Relaxed structures: Mg3AsSb

One point defect at a time was put into Mg3AsSb: As vacancy; Mg interstitial. The perfect cell has 30 atoms. Its lattice was held, and the atoms relaxed.

A neutral As vacancy in Mg3AsSb (Pmm2), 30-atom cell, relaxed in PBE:
29
Lattice="-4.4176 4.6423 6.5752 -4.4176 -4.6423 6.5752 8.8353 -4.6423 6.5752" pbc="T T T"
Mg 0.02 0.045 1.102
Mg 2.251 -2.321 4.033
Mg -2.422 2.321 4.036
Mg -2.239 -2.321 4.055
Sb -2.216 0 5.769
Mg 2.19 -2.321 7.343
Mg -2.213 2.321 7.417
Mg -2.246 -2.321 7.487
Mg 0.008 -4.647 7.586
Mg 4.405 -4.645 7.566
Mg 0.008 0.005 7.586
Mg -4.398 -0.045 7.677
As 4.324 -2.321 8.947
As 0.067 -2.321 8.962
As -4.41 2.321 9.043
Mg -2.087 -2.321 10.546
Mg 2.23 -6.963 10.631
Mg 2.222 -2.321 10.617
Sb -2.232 -4.613 12.277
Sb -6.633 0 12.344
Sb -2.232 -0.029 12.277
Sb 2.246 -4.665 12.38
Sb 2.246 0.023 12.38
Mg -2.205 -2.321 13.969
Mg 2.232 -2.321 13.995
Mg 2.243 -6.963 14.115
Mg -0.013 -4.639 14.142
As -4.397 -2.321 15.568
As -0.003 -2.321 15.557

A neutral Mg interstitial in Mg3AsSb (Pmm2), 30-atom cell, relaxed in PBE:
31
Lattice="-4.4176 4.6423 6.5752 -4.4176 -4.6423 6.5752 8.8353 -4.6423 6.5752" pbc="T T T"
Mg 0.007 0 0.775
Mg 2.349 -2.45 4.002
Mg -2.362 -2.386 4.032
Mg -2.362 2.386 4.032
Mg -0.049 0 4.079
Sb -2.344 0 5.764
Mg -2.197 -2.356 7.426
Mg 2.207 -2.31 7.386
Mg -2.197 2.356 7.426
Mg 0.023 -4.642 7.648
Mg 4.391 -4.642 7.598
Mg -0.005 0 7.574
Mg -4.421 0 7.855
As 0.042 -2.304 8.963
As 4.365 -2.33 8.981
As -4.42 -2.441 9.069
As -4.42 2.441 9.069
Mg 2.21 -6.909 10.62
Mg 2.21 -2.376 10.62
Mg -2.069 -2.192 10.578
Sb -2.096 -4.642 12.238
Sb -6.521 0 12.298
Sb -2.236 0 12.347
Sb 2.134 0 12.271
Sb 2.293 -4.642 12.446
Mg 2.186 -7.023 14.009
Mg -2.211 -2.332 13.961
Mg 2.186 -2.262 14.009
Mg 0.066 -4.642 14.26
As -4.375 -2.339 15.538
As -0.053 -2.312 15.557
